Relaxed structures from a DFT study of these cases:
- Hf on Zn's site near the interface of amorphous Al2O3 on amorphous InGaZn4O7
- Hf on Zn's site with added H near the interface of amorphous Al2O3 on amorphous InGaZn4O7

They can include metastable forms and reference structures, such as a clean host or a free molecule. Learned potentials proposed many of the starting structures, and made any amorphous part.

A periodic cell (Al52Ga11HHfIn11O155Zn43, charge +3), relaxed in r2SCAN:
274
Lattice="11 0 0 0 11 0 0 0 25.5228" pbc="T T T"
O 2.188 0.314 0.029
Al 3.626 1.349 0.04
Zn 3.578 4.378 0.043
Zn 0.556 1.318 0.191
O 5.526 3.894 0.156
O 8.566 7.755 0.203
Al 10.684 4.58 0.345
Zn 2.322 6.918 0.288
Zn 10.536 7.9 0.406
Zn 5.104 8.66 0.392
Ga 6.655 0.508 0.507
In 7.552 5.833 0.63
O 7.01 9.737 0.606
O 3.216 8.821 0.777
Zn 8.624 2.338 1.384
O 3.003 5.598 1.44
O 6.037 7.213 1.452
O 3.967 1.891 1.697
O 10.423 1.582 1.838
O 7.764 4.025 2.04
O 6.887 1.391 2.111
O 10.842 4.487 2.147
O 0.863 7.625 2.087
In 5.714 3.213 2.236
In 7.751 8.473 2.152
Zn 4.463 6.545 2.36
Zn 1.349 5.73 2.536
Zn 2.349 8.902 2.575
O 8.747 6.657 2.652
Zn 10.659 10.926 2.784
Ga 3.062 0.979 3.023
O 1.668 10.71 3.013
O 9.526 9.386 3.052
Zn 0.351 2.798 3.159
O 4.891 4.898 3.293
Zn 10.47 7.676 3.47
In 8.964 4.819 3.605
O 3.804 7.941 3.605
O 6.968 9.61 3.709
O 4.404 0.002 3.835
Zn 6.337 0.655 3.833
O 2.172 2.436 3.831
O 5.482 2.534 4.366
O 1.939 5.489 4.428
Zn 5.228 9.045 4.386
In 3.452 3.886 4.616
O 10.219 3.415 4.715
Ga 8.659 10.04 4.688
O 10.305 0.196 4.828
Zn 5.806 5.762 4.758
O 0.978 8.456 4.813
Zn 2.619 7.304 5.024
Zn 1.123 10.421 5.004
O 9.963 6.422 5.115
O 7.608 5.01 5.269
O 7.679 0.505 5.364
O 6.423 7.384 5.53
Zn 4.284 0.563 5.689
In 0.384 4.873 5.744
Zn 9.442 1.626 5.91
Ga 8.188 6.862 5.892
In 6.452 3.264 6.131
O 4.662 4.732 6.054
O 8.897 8.755 6.062
O 2.427 0.237 6.192
O 5.063 9.745 6.236
In 10.857 8.049 6.529
O 1.814 3.617 6.666
O 3.262 7.684 6.814
Zn 6.603 10.867 6.872
O 5.368 1.513 7.019
Zn 1.514 1.692 6.964
Zn 5.254 7.998 7.05
O 8.224 2.555 7.151
Zn 2.892 9.615 7.365
O 0.554 6.223 7.451
O 10.719 1.493 7.603
O 0.909 9.329 7.721
O 8.656 6.808 7.78
Zn 4.647 5.142 7.938
O 6.19 4.016 8.184
Zn 2.293 6.864 8.244
Zn 9.71 2.91 8.537
Ga 1.958 3.863 8.513
O 5.686 6.796 8.508
Zn 4.225 1.232 8.559
Zn 7.293 5.539 8.646
O 6.928 10.093 8.583
Zn 0.111 10.846 8.566
Zn 6.965 2.313 8.724
In 8.286 8.625 8.778
O 2.564 2.165 8.904
Zn 10.242 5.749 8.889
O 3.905 10.331 8.899
O 3.106 5.157 9.111
O 0.361 4.056 9.401
O 8.758 4.559 9.44
O 9.588 10.056 9.668
O 5.67 1.448 9.94
O 2.506 7.7 9.929
O 8.575 2.058 10.025
O 1.202 0.048 10.223
Zn 5.711 10.353 10.168
Zn 5.503 7.365 10.315
O 10.52 7.035 10.418
O 7.59 7.43 10.478
Ga 8.533 0.326 10.599
In 2.868 9.681 10.604
In 2.17 1.76 10.987
Ga 8.372 3.645 11.112
Ga 1.221 7.265 11.114
Zn 3.478 5.097 11.152
O 4.789 8.891 11.262
Zn 10.887 10.118 11.331
Ga 5.396 2.478 11.417
O 6.573 3.923 11.382
Zn 0.367 4.414 11.361
O 3.703 3.21 11.549
O 7.186 10.493 11.457
Hf 8.982 7.021 11.749
O 3.505 0.338 11.801
O 9.538 4.968 11.909
O 4.937 6.186 11.852
O 1.198 8.873 12.002
O 0.657 2.668 12.114
O 1.711 5.728 12.054
O 9.676 0.387 12.152
O 9.419 8.675 12.741
Zn 6.335 5.29 12.805
Zn 4.416 7.806 12.836
O 8.434 2.643 12.872
Ga 10.165 1.993 13.116
Zn 8.254 10.246 13.055
O 5.616 1.644 13.169
H 6.536 8.668 13.268
Al 4.104 0.514 13.421
O 7.995 6.328 13.551
Zn 0.146 8.616 13.682
Zn 9.585 5.183 13.911
O 2.874 7.512 13.887
Al 1.908 6 14.02
Ga 7.092 2.469 14.133
Zn 4.277 3.224 14.104
O 0.103 6.665 14.113
O 6.231 8.243 14.085
Zn 1.553 2.636 14.173
O 2.695 4.385 14.211
O 0.206 1.148 14.31
O 3.165 1.613 14.315
O 6.184 4.118 14.343
O 4.224 9.951 14.336
O 10.49 3.643 14.409
O 7.229 10.558 14.633
O 1.265 9.634 14.867
Al 7.586 7.342 15.028
Al 2.858 8.892 14.994
Al 5.741 9.826 15.324
Al 0.358 0 15.56
O 7.777 1.879 15.75
O 9.107 7.795 15.823
O 1.647 5.933 15.882
O 9.697 10.399 15.922
Al 8.122 0.181 16.016
O 4.272 5.7 15.993
Al 0.051 6.741 15.985
O 4.596 3.246 16.146
Al 10.754 3.76 16.137
Al 2.882 4.462 16.134
Al 5.843 4.783 16.081
O 1.474 3.215 16.247
O 6.746 6.388 16.18
O 10.022 5.394 16.508
O 5.331 0.154 16.565
O 3.194 8.365 16.615
O 6.424 8.884 16.66
O 7.366 4.16 16.977
O 0.331 8.177 17.049
Al 9.743 8.97 16.988
O 0.843 0.553 17.068
Al 4.827 1.793 17.122
O 9.814 2.87 17.255
Al 7.937 2.533 17.547
Al 3.553 6.474 17.466
Al 1.61 1.982 17.551
Al 8.554 5.316 17.576
O 7.733 0.024 17.74
Al 6.423 7.445 17.801
O 3.278 1.513 17.932
O 3.015 4.732 17.909
Al 1.909 8.619 17.862
Al 6.093 10.251 18.019
O 6.156 2.333 18.207
O 5.064 6.484 18.435
O 7.804 6.599 18.529
O 2.436 7.173 18.643
O 9.471 9.435 18.669
O 2.216 10.036 18.819
O 1.08 2.939 18.922
O 5.938 8.792 19.044
O 8.763 1.906 19.116
Al 10.19 3.058 19.132
O 9.181 4.572 19.113
O 5.099 0.13 19.337
Al 8.951 0.148 19.277
Al 3.336 0.329 19.259
Al 2.498 4.184 19.487
Al 5.745 3.094 19.734
O 3.94 3.113 20.086
O 6.475 4.685 20.065
O 1.129 5.285 20.079
Al 5.202 5.913 20.112
O 0.726 8.406 20.109
Al 9.996 8.504 20.069
Al 8.186 5.62 20.173
O 10.67 0.255 20.258
Al 2.019 6.948 20.349
Al 1.18 10.14 20.419
O 9.312 7.003 20.469
O 3.568 5.58 20.639
Al 5.026 8.641 20.575
O 7.744 10.782 20.56
O 2.443 0.421 20.785
Al 6.107 0.349 20.908
O 10.532 3.02 20.959
O 3.294 8.34 20.974
O 5.894 2.074 21.159
O 5.859 7.163 21.189
Al 0.574 4.351 21.438
Al 10.744 1.418 21.686
O 9.53 9.188 21.654
O 5.287 9.973 21.67
Al 4.231 2.641 21.848
O 8.381 5.546 22.037
O 2.198 3.75 22.055
O 1.825 6.638 22.148
Al 9.023 7.296 22.203
Al 8.398 10.469 22.238
O 0.954 10.059 22.349
O 9.227 1.115 22.519
Al 3.288 5.343 22.52
Al 2.351 0.315 22.58
Al 2.961 8.083 22.749
O 3.958 1.147 22.772
O 4.714 4.095 22.805
O 6.826 0.325 22.981
O 1.065 1.604 22.953
O 10.798 4.803 22.98
O 7.631 7.944 23.018
Al 5.969 7.235 23.092
O 4.204 6.847 23.163
Al 8.965 4.569 23.344
O 10.427 7.492 23.295
O 7.556 3.38 23.394
Al 10.616 9.315 23.377
Al 5.063 10.564 23.397
Al 7.895 1.66 23.54
O 3.253 9.852 23.5
Al 0.808 6.354 23.66
Al 1.643 3.258 23.784
O 8.961 9.948 23.908
Al 6.043 4.22 23.983
O 2.289 5.099 24.103
O 5.762 8.877 24.112
O 6.524 5.888 24.209
O 1.922 7.878 24.223
Al 7.705 8.889 24.573
O 3.026 2.734 24.756
Al 2.122 9.573 25.022
O 5.055 0.412 25.094
O 0.4 3.155 25.123
O 9.075 4.737 25.129
O 0.297 9.56 25.092
O 8.024 1.477 25.268
O 0.358 6.143 25.44

A periodic cell (Al52Ga11HHfIn11O155Zn43, charge +3), relaxed in r2SCAN:
274
Lattice="11 0 0 0 11 0 0 0 25.5228" pbc="T T T"
O 2.199 0.313 0.049
Al 3.634 1.353 0.029
Zn 3.587 4.361 0.05
Zn 0.561 1.317 0.185
O 5.535 3.893 0.155
Zn 2.374 6.878 0.231
O 8.575 7.758 0.213
Al 10.693 4.586 0.346
Zn 10.552 7.904 0.419
Zn 5.108 8.665 0.391
Ga 6.667 0.514 0.496
In 7.556 5.838 0.625
O 7.018 9.742 0.612
O 3.219 8.804 0.777
Zn 8.634 2.351 1.374
O 3.011 5.593 1.446
O 6.042 7.217 1.451
O 3.969 1.919 1.682
O 10.429 1.59 1.837
O 7.773 4.032 2.041
O 6.892 1.399 2.103
O 10.847 4.499 2.149
O 0.84 7.638 2.107
In 5.725 3.221 2.236
In 7.751 8.476 2.158
Zn 4.471 6.545 2.358
Zn 1.35 5.756 2.532
Zn 2.343 8.888 2.573
O 8.746 6.67 2.677
Zn 10.66 10.934 2.779
Ga 3.053 0.987 2.986
O 1.668 10.709 3.004
O 9.526 9.396 3.059
Zn 0.351 2.812 3.158
O 4.925 4.912 3.305
Zn 10.467 7.683 3.497
In 8.967 4.827 3.611
O 3.797 7.927 3.609
O 6.96 9.594 3.732
O 4.401 0.009 3.786
Zn 6.341 0.632 3.799
O 2.175 2.441 3.818
O 5.461 2.52 4.373
O 1.947 5.504 4.43
Zn 5.197 9.052 4.382
In 3.455 3.903 4.586
O 10.226 3.425 4.723
Ga 8.679 10.038 4.694
O 10.317 0.207 4.831
Zn 5.796 5.812 4.795
O 1.013 8.47 4.842
Zn 1.141 10.438 4.991
O 9.981 6.426 5.129
Zn 2.656 7.306 5.074
O 7.688 0.51 5.342
O 7.603 5.029 5.265
Zn 4.264 0.636 5.623
O 6.437 7.41 5.606
In 0.396 4.893 5.753
Zn 9.447 1.641 5.903
Ga 8.209 6.873 5.907
O 4.645 4.742 6.046
In 6.446 3.283 6.115
O 8.94 8.753 6.061
O 2.426 0.273 6.193
O 4.938 9.779 6.199
In 10.896 8.068 6.555
O 1.8 3.622 6.682
Zn 6.562 10.846 6.769
O 3.316 7.673 6.864
O 5.373 1.499 7.012
Zn 1.474 1.706 6.955
O 8.225 2.571 7.139
Zn 5.353 8.105 7.159
Zn 2.954 9.63 7.318
O 0.582 6.242 7.479
O 10.698 1.469 7.618
O 8.678 6.782 7.792
O 0.963 9.319 7.782
Zn 4.625 5.192 7.919
O 6.169 4.038 8.151
Zn 2.314 6.91 8.3
O 6.735 9.697 8.303
Zn 4.177 1.31 8.512
Zn 9.714 2.898 8.548
Ga 1.949 3.877 8.526
Zn 7.287 5.535 8.649
O 5.669 6.781 8.574
Zn 0.113 10.833 8.592
Zn 6.982 2.378 8.713
In 8.322 8.573 8.834
O 2.52 2.162 8.921
Zn 10.246 5.737 8.898
O 3.894 10.361 8.948
O 3.1 5.163 9.132
O 0.345 4.047 9.403
O 8.746 4.537 9.447
O 9.512 10.094 9.649
Zn 5.719 10.44 9.794
O 5.668 1.479 9.876
O 8.552 2.034 10.034
O 2.591 7.701 10.021
O 1.159 0.035 10.274
O 10.536 7.018 10.438
Zn 5.54 7.245 10.409
O 7.599 7.379 10.504
Ga 8.494 0.331 10.677
In 2.838 9.689 10.655
In 2.155 1.746 11.014
Ga 8.371 3.62 11.122
Zn 3.474 5.086 11.183
Ga 1.237 7.258 11.15
O 7.054 10.385 11.279
Ga 5.383 2.449 11.408
O 6.563 3.892 11.358
Zn 0.366 4.385 11.372
O 4.836 8.813 11.416
Zn 10.831 10.121 11.391
O 3.694 3.184 11.525
H 5.561 9.396 11.718
O 3.516 0.311 11.808
Hf 8.988 6.957 11.779
O 9.544 4.921 11.924
O 4.95 6.133 11.925
O 1.164 8.873 12.017
O 0.602 2.622 12.099
O 1.707 5.699 12.053
O 9.55 0.31 12.214
O 9.388 8.642 12.72
Zn 6.384 5.212 12.823
O 8.412 2.622 12.869
Zn 7.965 9.961 13.001
O 5.614 1.6 13.137
Ga 10.125 1.93 13.131
Zn 4.71 7.62 13.2
Al 4.098 0.496 13.445
O 7.996 6.265 13.565
Zn 0.093 8.602 13.704
Zn 9.571 5.125 13.947
O 2.903 7.487 13.86
Al 1.908 5.996 14.019
Ga 7.078 2.394 14.138
Zn 4.272 3.22 14.126
O 0.092 6.641 14.087
O 6.281 8.274 14.148
Zn 1.522 2.625 14.184
O 2.687 4.375 14.21
O 0.224 1.082 14.268
O 3.151 1.623 14.288
O 4.211 9.942 14.346
O 10.483 3.577 14.42
O 6.177 4.058 14.357
O 7.195 10.637 14.595
O 1.248 9.589 14.873
Al 7.547 7.341 15.017
Al 2.854 8.868 14.971
Al 5.788 9.726 15.268
Al 0.343 10.966 15.554
O 7.802 1.877 15.751
O 9.123 7.761 15.796
O 1.626 5.925 15.872
O 9.681 10.371 15.917
Al 8.112 0.17 15.996
O 4.286 5.689 15.982
Al 0.014 6.726 15.97
Al 10.738 3.727 16.149
Al 2.87 4.459 16.134
Al 5.849 4.749 16.101
O 1.468 3.205 16.249
O 4.583 3.225 16.161
O 6.806 6.339 16.221
O 9.99 5.358 16.476
O 5.338 0.118 16.554
O 3.189 8.334 16.598
O 6.524 8.898 16.688
O 0.838 0.543 17.048
O 7.351 4.113 17.006
Al 9.722 8.943 16.984
Al 4.825 1.755 17.118
O 0.314 8.15 17.056
O 9.821 2.821 17.271
Al 8.509 5.32 17.549
Al 3.565 6.48 17.458
Al 1.603 1.966 17.551
Al 7.933 2.483 17.567
O 7.745 0.076 17.739
Al 6.445 7.451 17.816
Al 1.901 8.603 17.847
O 3.271 1.495 17.929
O 3.017 4.74 17.902
Al 6.109 10.252 18.003
O 6.142 2.303 18.215
O 5.076 6.483 18.428
O 7.813 6.602 18.553
O 2.449 7.173 18.643
O 9.454 9.428 18.665
O 2.207 10.023 18.805
O 1.084 2.935 18.922
O 5.933 8.794 19.041
Al 10.186 3.062 19.133
O 9.189 4.579 19.087
Al 3.335 0.307 19.248
O 8.756 1.917 19.16
O 5.096 0.116 19.334
Al 8.952 0.153 19.278
Al 2.498 4.18 19.475
Al 5.743 3.091 19.729
O 3.938 3.118 20.086
O 6.479 4.681 20.063
O 1.138 5.284 20.076
Al 5.211 5.914 20.109
O 0.724 8.4 20.108
Al 9.994 8.5 20.063
Al 8.204 5.614 20.165
O 10.673 0.251 20.254
Al 2.024 6.947 20.346
Al 1.181 10.13 20.412
O 9.335 6.992 20.476
O 3.576 5.587 20.642
Al 5.025 8.645 20.572
O 7.742 10.777 20.558
O 2.447 0.407 20.778
Al 6.103 0.347 20.892
O 10.539 3.027 20.962
O 3.293 8.347 20.974
O 5.891 2.071 21.157
O 5.858 7.167 21.191
Al 0.582 4.357 21.436
Al 10.746 1.419 21.678
O 9.529 9.185 21.651
O 5.291 9.975 21.671
Al 4.234 2.642 21.845
O 8.383 5.544 22.036
O 2.2 3.757 22.064
O 1.827 6.638 22.147
Al 9.027 7.296 22.201
Al 8.398 10.468 22.235
O 0.959 10.053 22.347
O 9.231 1.113 22.513
Al 3.294 5.347 22.518
Al 2.354 0.31 22.572
Al 2.96 8.09 22.745
O 3.957 1.149 22.771
O 4.718 4.096 22.806
O 1.068 1.601 22.949
O 6.831 0.326 22.989
O 10.806 4.806 22.983
O 7.636 7.941 23.022
Al 5.971 7.24 23.09
O 4.204 6.857 23.168
Al 8.971 4.571 23.343
O 10.426 7.495 23.3
O 7.562 3.382 23.395
Al 10.619 9.316 23.377
Al 5.07 10.568 23.394
Al 7.902 1.662 23.535
O 3.256 9.856 23.505
Al 0.804 6.359 23.657
Al 1.643 3.259 23.781
O 8.965 9.948 23.907
Al 6.049 4.222 23.979
O 2.302 5.11 24.112
O 5.77 8.882 24.115
O 6.524 5.891 24.21
O 1.919 7.885 24.218
Al 7.712 8.889 24.575
O 3.027 2.732 24.746
Al 2.126 9.572 25.027
O 5.063 0.415 25.094
O 0.405 3.158 25.125
O 9.083 4.742 25.129
O 0.301 9.569 25.094
O 8.039 1.481 25.264
O 0.372 6.148 25.444

A periodic cell (Al52Ga11HHfIn11O155Zn43, charge +3), relaxed in r2SCAN:
274
Lattice="11 0 0 0 11 0 0 0 25.5228" pbc="T T T"
Al 3.635 1.339 0.028
O 2.204 0.297 0.051
Zn 3.591 4.331 0.061
Zn 0.556 1.292 0.172
O 5.533 3.873 0.161
Zn 2.426 6.829 0.161
O 8.577 7.76 0.231
Al 10.693 4.575 0.334
Zn 10.558 7.891 0.405
Zn 5.105 8.665 0.388
Ga 6.665 0.505 0.506
In 7.562 5.845 0.624
O 7.017 9.733 0.628
O 3.214 8.78 0.767
Zn 8.629 2.34 1.368
O 3.008 5.582 1.443
O 6.035 7.218 1.46
O 3.954 1.918 1.682
O 10.419 1.569 1.829
O 7.759 4.019 2.021
O 6.893 1.384 2.116
O 10.832 4.487 2.14
O 0.799 7.634 2.105
In 5.721 3.21 2.243
In 7.725 8.475 2.187
Zn 4.463 6.54 2.356
Zn 1.334 5.76 2.498
Zn 2.306 8.877 2.541
O 8.715 6.648 2.677
Zn 10.602 10.915 2.783
Ga 3.023 0.976 2.97
O 1.633 10.701 2.986
Zn 0.335 2.799 3.144
O 9.479 9.374 3.125
O 4.907 4.909 3.315
Zn 10.428 7.662 3.481
In 8.938 4.798 3.587
O 3.769 7.929 3.588
O 4.382 0.025 3.782
Zn 6.335 0.654 3.833
O 2.155 2.429 3.821
O 6.939 9.6 3.779
Zn 5.131 9.097 4.349
O 5.497 2.52 4.375
O 1.912 5.493 4.414
In 3.432 3.898 4.573
O 10.191 3.414 4.707
O 10.266 0.203 4.821
Zn 5.764 5.794 4.82
O 0.976 8.46 4.813
Ga 8.634 10.041 4.765
Zn 2.629 7.301 5.046
Zn 1.095 10.43 4.962
O 9.925 6.447 5.146
O 7.58 4.965 5.259
O 7.648 0.521 5.429
Zn 4.218 0.637 5.627
O 6.45 7.369 5.646
In 0.358 4.876 5.734
Zn 9.417 1.637 5.918
Ga 8.174 6.744 5.951
O 4.622 4.691 6.056
O 2.387 0.22 6.163
In 6.436 3.265 6.162
O 8.92 8.813 6.23
O 4.892 9.776 6.173
In 10.899 8.03 6.528
O 1.74 3.61 6.682
O 3.269 7.645 6.832
Zn 6.456 10.886 6.844
Zn 1.519 1.689 6.933
O 5.29 1.542 7.019
Zn 5.318 8.121 7.149
O 8.262 2.605 7.246
Zn 2.935 9.606 7.326
O 10.734 1.36 7.538
O 0.511 6.19 7.468
O 8.603 6.732 7.81
O 0.966 9.208 7.815
Zn 4.528 5.104 7.93
O 6.183 4.075 8.187
Zn 2.236 6.889 8.257
O 6.59 9.695 8.333
Ga 1.813 3.861 8.529
In 8.371 8.764 8.492
Zn 4.163 1.272 8.586
Zn 9.802 2.694 8.558
O 5.477 6.77 8.562
Zn 0.177 10.774 8.582
Zn 6.954 2.426 8.811
Zn 7.085 5.684 8.797
O 2.452 2.163 8.914
Zn 10.108 5.764 8.899
O 3.815 10.373 8.925
O 2.99 5.112 9.136
O 0.119 4.027 9.336
O 9.486 10.222 9.526
O 5.692 1.401 9.913
O 2.654 7.643 9.978
Zn 5.653 10.277 10.036
O 8.591 2.216 10.081
O 8.41 5.266 10.076
Zn 4.844 7.34 10.236
O 1.14 10.988 10.283
O 10.633 6.956 10.44
O 7.668 7.883 10.432
Ga 8.563 0.427 10.694
In 2.828 9.691 10.684
H 7.455 8.789 10.825
In 2.129 1.705 11.012
Ga 1.316 7.214 11.158
Ga 8.334 3.705 11.287
Zn 3.507 5.008 11.252
O 4.756 8.936 11.269
O 7.213 10.357 11.277
Ga 5.36 2.363 11.448
Zn 0.421 4.376 11.38
Zn 10.785 10.011 11.37
O 3.683 3.127 11.507
O 6.501 3.818 11.451
Hf 8.967 6.816 11.604
O 3.5 0.349 11.832
O 4.921 6.189 11.878
O 1.198 8.831 11.999
O 0.65 2.633 12.114
O 9.687 4.859 12.05
O 1.767 5.667 12.069
O 9.67 0.361 12.157
O 9.418 8.558 12.579
Zn 6.292 5.248 12.825
O 8.423 2.583 12.904
Zn 4.786 7.9 12.984
Zn 7.876 9.769 13.031
Ga 10.163 1.936 13.14
O 5.614 1.565 13.183
Al 4.096 0.478 13.463
O 8.019 6.256 13.475
Zn 0.068 8.552 13.675
O 3.02 7.486 13.833
Zn 9.677 5.207 13.995
Al 2.036 6.006 14.05
O 6.416 8.363 14.051
Ga 7.092 2.375 14.163
Zn 1.557 2.621 14.196
Zn 4.31 3.175 14.156
O 2.736 4.354 14.229
O 0.21 6.626 14.159
O 0.258 1.093 14.286
O 4.254 9.917 14.337
O 3.171 1.591 14.352
O 10.499 3.576 14.444
O 6.198 4.054 14.359
O 7.25 10.688 14.597
O 1.265 9.55 14.834
Al 7.59 7.327 14.939
Al 2.888 8.844 14.954
Al 5.839 9.765 15.253
Al 0.391 10.941 15.536
O 9.128 7.78 15.749
O 7.823 1.894 15.789
O 1.773 5.951 15.931
O 9.724 10.376 15.926
Al 8.166 0.189 16.004
O 4.328 5.666 15.996
Al 0.157 6.704 16.015
Al 5.896 4.767 16.086
O 4.607 3.217 16.176
Al 10.774 3.709 16.158
Al 2.95 4.411 16.161
O 6.808 6.368 16.152
O 1.503 3.206 16.268
O 5.359 0.132 16.546
O 10.083 5.372 16.509
O 3.205 8.345 16.595
O 6.49 8.898 16.671
O 0.897 0.518 17.03
O 7.394 4.148 17.006
Al 9.737 8.927 16.962
Al 4.85 1.75 17.13
O 0.34 8.152 17.063
O 9.843 2.837 17.289
Al 3.555 6.468 17.433
Al 1.63 1.95 17.555
Al 7.951 2.51 17.573
Al 8.587 5.315 17.563
O 7.762 0.043 17.738
Al 6.454 7.44 17.774
Al 1.931 8.613 17.843
O 3.298 1.496 17.946
O 3.06 4.714 17.928
Al 6.12 10.235 17.985
O 6.169 2.317 18.22
O 5.079 6.495 18.414
O 7.83 6.595 18.517
O 2.45 7.166 18.634
O 9.478 9.415 18.653
O 2.227 10.018 18.822
O 1.102 2.909 18.934
O 5.964 8.786 19.039
Al 10.206 3.047 19.143
O 9.211 4.573 19.111
O 8.773 1.903 19.153
O 5.116 0.111 19.325
Al 8.959 0.136 19.264
Al 3.353 0.305 19.258
Al 2.516 4.162 19.488
Al 5.757 3.09 19.735
O 3.954 3.101 20.108
O 6.485 4.685 20.058
O 1.146 5.271 20.071
Al 5.212 5.917 20.088
O 0.733 8.389 20.124
Al 10.004 8.498 20.061
Al 8.199 5.615 20.16
O 10.686 0.237 20.257
Al 2.031 6.937 20.336
Al 1.196 10.121 20.416
O 9.319 6.999 20.47
O 3.586 5.576 20.642
Al 5.045 8.637 20.561
O 7.761 10.769 20.56
O 2.463 0.4 20.787
Al 6.12 0.334 20.876
O 10.548 3.015 20.971
O 3.309 8.335 20.967
O 5.917 2.059 21.159
O 5.866 7.157 21.19
Al 0.585 4.352 21.435
Al 10.755 1.405 21.68
O 9.538 9.178 21.657
O 5.305 9.968 21.665
Al 4.267 2.623 21.854
O 8.386 5.539 22.034
O 2.197 3.759 22.071
O 1.833 6.625 22.141
Al 9.026 7.292 22.198
Al 8.406 10.462 22.238
O 0.97 10.044 22.353
O 9.241 1.105 22.522
Al 3.301 5.336 22.514
Al 2.366 0.301 22.576
Al 2.966 8.083 22.732
O 3.974 1.137 22.781
O 4.726 4.083 22.814
O 6.84 0.314 22.996
O 1.077 1.589 22.954
O 10.808 4.801 22.983
O 7.641 7.928 23.033
Al 5.975 7.231 23.089
O 4.207 6.85 23.173
Al 8.973 4.565 23.337
O 10.424 7.486 23.302
O 7.566 3.374 23.399
Al 10.622 9.309 23.372
Al 5.082 10.56 23.39
Al 7.906 1.653 23.536
O 3.268 9.845 23.503
Al 0.801 6.352 23.646
Al 1.645 3.246 23.777
O 8.969 9.939 23.913
Al 6.053 4.212 23.989
O 2.316 5.108 24.118
O 5.778 8.877 24.118
O 6.52 5.883 24.22
O 1.915 7.881 24.202
Al 7.716 8.882 24.583
O 3.026 2.717 24.743
Al 2.128 9.558 25.019
O 5.064 0.401 25.101
O 0.406 3.142 25.123
O 9.083 4.741 25.124
O 0.303 9.563 25.092
O 8.034 1.47 25.267
O 0.383 6.134 25.439
